Relaxed crystal structures

PdCu3Sb2 (P4mm), relaxed in r2SCAN:
{"group": "P4mm", "cell": {"a": 3.986, "c": 6.268}, "sites": [["Cu", "2c", 0.5, 0, 0], ["Pd", "1a", 0, 0, 0.2846], ["Sb", "1a", 0, 0, 0.7153], ["Cu", "1b", 0.5, 0.5, 0.7421], ["Sb", "1b", 0.5, 0.5, 0.3128]]}

PdCu3Sb2 (P-4m2), relaxed in r2SCAN:
{"group": "P-4m2", "cell": {"a": 4.023, "c": 6.192}, "sites": [["Pd", "1a", 0, 0, 0], ["Cu", "1b", 0.5, 0.5, 0], ["Cu", "2g", 0, 0.5, 0.2765], ["Sb", "2g", 0, 0.5, 0.7]]}

PdCu5Sb3 (Pmmn), relaxed in r2SCAN:
{"group": "Pmmn", "origin": 1, "cell": {"a": 12.067, "b": 4.009, "c": 6.14}, "sites": [["Pd", "2a", 0, 0, -0.0031], ["Cu", "4f", 0.3325, 0, 0.0016], ["Cu", "2b", 0, 0.5, 0.2766], ["Cu", "4f", 0.173, 0, 0.7299], ["Sb", "2b", 0, 0.5, 0.7004], ["Sb", "4f", 0.1686, 0, 0.2997]]}

PdCu5Sb3 (Pmmn), relaxed in LDA:
{"group": "Pmmn", "origin": 1, "cell": {"a": 11.824, "b": 3.925, "c": 6.06}, "sites": [["Pd", "2a", 0, 0, -0.0034], ["Cu", "4f", 0.3325, 0, 0.002], ["Cu", "2b", 0, 0.5, 0.2742], ["Cu", "4f", 0.1731, 0, 0.7318], ["Sb", "2b", 0, 0.5, 0.6955], ["Sb", "4f", 0.1683, 0, 0.3039]]}

PdCu3Sb (P4/nmm), relaxed in r2SCAN:
{"group": "P4/nmm", "origin": 1, "cell": {"a": 3.99, "c": 9.294}, "sites": [["Cu", "2c", 0, 0.5, 0.0029], ["Cu", "4f", 0, 0, 0.1558], ["Pd", "2c", 0, 0.5, 0.3453], ["Sb", "2c", 0, 0.5, 0.6394]]}

PdCu3As (P4/nmm), relaxed in r2SCAN:
{"group": "P4/nmm", "origin": 1, "cell": {"a": 3.71, "c": 9.759}, "sites": [["Cu", "2c", 0, 0.5, 0.0007], ["Cu", "4f", 0, 0, 0.1757], ["Pd", "2c", 0, 0.5, 0.388], ["As", "2c", 0, 0.5, 0.6494]]}

PdCu3As (P21/m), relaxed in r2SCAN:
{"group": "P2_1/m", "cell": {"a": 3.777, "b": 3.683, "c": 9.628, "beta": 95.38}, "sites": [["Cu", "2e", 0.2499, 0.25, 0.0012], ["Cu", "2e", 0.7898, 0.25, 0.1778], ["Cu", "2e", 0.7092, 0.25, 0.8234], ["Pd", "2e", 0.327, 0.25, 0.3917], ["As", "2e", 0.1771, 0.25, 0.6458]]}

PdCu4AuSb (I4/mmm), relaxed in r2SCAN:
{"group": "I4/mmm", "cell": {"a": 3.877, "c": 27.355}, "sites": [["Cu", "4c", 0, 0.5, 0], ["Au", "4e", 0, 0, 0.0645], ["Cu", "4e", 0, 0, 0.4364], ["Cu", "8g", 0, 0.5, 0.1284], ["Pd", "4e", 0, 0, 0.1946], ["Sb", "4e", 0, 0, 0.295]]}

PdCu4ZnSb (P4/nmm), relaxed in r2SCAN:
{"group": "P4/nmm", "origin": 1, "cell": {"a": 3.889, "c": 13.044}, "sites": [["Cu", "2a", 0, 0, 0], ["Zn", "2c", 0, 0.5, 0.1236], ["Cu", "2c", 0, 0.5, 0.8798], ["Cu", "4f", 0, 0, 0.2447], ["Pd", "2c", 0, 0.5, 0.3842], ["Sb", "2c", 0, 0.5, 0.5966]]}

Pd2Cu10AuZn3Sb2 (I4/mmm), relaxed in r2SCAN:
{"group": "I4/mmm", "cell": {"a": 3.969, "c": 31.949}, "sites": [["Au", "2a", 0, 0, 0], ["Zn", "2b", 0, 0, 0.5], ["Cu", "8g", 0, 0.5, 0.0544], ["Zn", "4e", 0, 0, 0.1021], ["Cu", "4e", 0, 0, 0.399], ["Cu", "8g", 0, 0.5, 0.1489], ["Pd", "4e", 0, 0, 0.2042], ["Sb", "4e", 0, 0, 0.2902]]}

Pd2Cu9Au2Zn3Sb2 (I4/mmm), relaxed in r2SCAN:
{"group": "I4/mmm", "cell": {"a": 3.893, "c": 34.121}, "sites": [["Cu", "2a", 0, 0, 0], ["Zn", "2b", 0, 0, 0.5], ["Cu", "8g", 0, 0.5, 0.0467], ["Zn", "4e", 0, 0, 0.1005], ["Au", "4e", 0, 0, 0.4005], ["Cu", "8g", 0, 0.5, 0.1529], ["Pd", "4e", 0, 0, 0.2067], ["Sb", "4e", 0, 0, 0.2878]]}

PdCu3In2 (P-3m1), relaxed in r2SCAN:
{"group": "P-3m1", "cell": {"a": 4.382, "c": 5.474}, "sites": [["Pd", "1a", 0, 0, 0], ["Cu", "1b", 0, 0, 0.5], ["In", "2d", "1/3", "2/3", 0.2063], ["Cu", "2d", "1/3", "2/3", 0.6865]]}

Pd2Cu9Au2Zn3Sb2 (P4mm), relaxed in r2SCAN:
{"group": "P4mm", "cell": {"a": 4.083, "c": 15.598}, "sites": [["Cu", "2c", 0.5, 0, 0], ["Cu", "1a", 0, 0, 0.0924], ["Zn", "1b", 0.5, 0.5, 0.0942], ["Pd", "2c", 0.5, 0, 0.1986], ["Zn", "1a", 0, 0, 0.3041], ["Zn", "1b", 0.5, 0.5, 0.3054], ["Au", "2c", 0.5, 0, 0.4234], ["Cu", "1a", 0, 0, 0.5362], ["Cu", "1b", 0.5, 0.5, 0.5342], ["Cu", "2c", 0.5, 0, 0.6261], ["Cu", "1a", 0, 0, 0.7186], ["Sb", "1b", 0.5, 0.5, 0.7358], ["Sb", "1a", 0, 0, 0.8898], ["Cu", "1b", 0.5, 0.5, 0.9061]]}

Pd2Cu9Au2Zn3Sb2 (P-3m1), relaxed in r2SCAN:
{"group": "P-3m1", "cell": {"a": 4.284, "c": 16.088}, "sites": [["Zn", "1a", 0, 0, 0], ["Pd", "2d", "1/3", "2/3", 0.0538], ["Zn", "2d", "1/3", "2/3", 0.8909], ["Au", "2c", 0, 0, 0.1674], ["Cu", "2d", "1/3", "2/3", 0.2236], ["Cu", "2d", "1/3", "2/3", 0.7326], ["Cu", "2c", 0, 0, 0.3288], ["Sb", "2d", "1/3", "2/3", 0.3859], ["Cu", "2d", "1/3", "2/3", 0.5514], ["Cu", "1b", 0, 0, 0.5]]}

Pd2Cu9Zn5Sb2 (P4mm), relaxed in r2SCAN:
{"group": "P4mm", "cell": {"a": 4.149, "c": 14.675}, "sites": [["Cu", "2c", 0.5, 0, 0], ["Cu", "1a", 0, 0, 0.0981], ["Zn", "1b", 0.5, 0.5, 0.095], ["Cu", "2c", 0.5, 0, 0.1909], ["Zn", "1a", 0, 0, 0.2888], ["Zn", "1b", 0.5, 0.5, 0.2906], ["Pd", "2c", 0.5, 0, 0.4], ["Zn", "1a", 0, 0, 0.5102], ["Zn", "1b", 0.5, 0.5, 0.5071], ["Cu", "2c", 0.5, 0, 0.6084], ["Cu", "1a", 0, 0, 0.7047], ["Sb", "1b", 0.5, 0.5, 0.7233], ["Sb", "1a", 0, 0, 0.886], ["Cu", "1b", 0.5, 0.5, 0.9035]]}
